Relaxed structures: Au(111) on HfO2(210) (polar orthorhombic hafnia structure)

The metal film is strained to fit the substrate, and the learned potential PET-MAD placed it. DFT then relaxed the substrate's upper half and the film's two nearest planes, with the rest of the film rigid.

The substrate's slab alone (16 Hf and 32 O atoms), relaxed in r2SCAN+rVV10:
48
Lattice="0 5.0449 0 -11.3171 0 0 0 0 29.2744" pbc="T T F"
O -1.118 0.884 5.507
O -6.917 1.157 5.5
Hf -5.376 0.134 6.146
O -3.789 1.349 6.277
Hf -11.105 2.067 6.302
O -9.489 0.938 6.467
O -3.675 3.916 6.505
O -9.479 3.449 6.583
Hf -7.842 2.287 6.874
O -6.132 3.438 6.861
Hf -2.191 0.112 7.007
O -0.951 3.43 7.223
Hf -4.301 2.605 7.928
O -5.636 0.897 7.959
O -0.269 0.979 8.012
Hf -9.731 4.888 8.193
O -8.145 1.214 8.583
O -2.804 1.268 8.686
O -8.065 3.75 8.79
O -2.764 3.77 8.994
Hf -1.077 2.526 9.221
O -10.512 3.243 9.258
Hf -6.578 0.004 9.523
O -5.469 3.215 9.529
O -9.978 0.719 10.227
Hf -8.824 2.461 10.269
Hf -2.938 0.076 10.543
O -4.855 0.732 10.539
O -1.276 1.29 10.828
O -7.314 1.208 11.026
O -1.254 3.833 11.115
O -7.239 3.716 11.227
Hf -5.63 2.382 11.605
O -9.746 3.425 11.828
O -3.779 3.546 11.771
Hf -11.071 0.096 11.896
O -3.114 0.966 12.556
Hf -1.872 2.673 12.795
O -9.25 0.923 12.906
Hf -7.524 4.811 12.918
O -5.9 0.946 13.217
O -0.391 1.417 13.306
O -5.874 3.48 13.33
O -0.257 3.894 13.53
Hf -4.266 4.628 13.467
Hf -9.996 2.667 13.642
O -2.933 3.461 14.286
O -8.461 3.691 14.293

The strained film alone (32 Au atoms), relaxed in r2SCAN+rVV10:
32
Lattice="0 5.0449 0 -11.3171 0 0 0 0 29.2744" pbc="T T F"
Au -8.867 0.986 16.304
Au -6.037 0.986 16.304
Au -3.208 0.986 16.304
Au -0.379 0.986 16.304
Au -10.281 3.509 16.304
Au -7.452 3.509 16.304
Au -4.623 3.509 16.304
Au -1.793 3.509 16.304
Au -10.282 0.125 18.73
Au -7.453 0.125 18.73
Au -4.624 0.125 18.73
Au -1.794 0.125 18.73
Au -8.867 2.648 18.73
Au -6.038 2.648 18.73
Au -3.209 2.648 18.73
Au -0.38 2.648 18.73
Au -10.282 1.803 21.112
Au -7.453 1.803 21.112
Au -4.624 1.803 21.112
Au -1.795 1.803 21.112
Au -8.868 4.325 21.112
Au -6.039 4.325 21.112
Au -3.209 4.325 21.112
Au -0.38 4.325 21.112
Au -8.868 0.962 23.479
Au -6.039 0.962 23.479
Au -3.209 0.962 23.479
Au -0.38 0.962 23.479
Au -10.282 3.485 23.479
Au -7.453 3.485 23.479
Au -4.624 3.485 23.479
Au -1.795 3.485 23.479
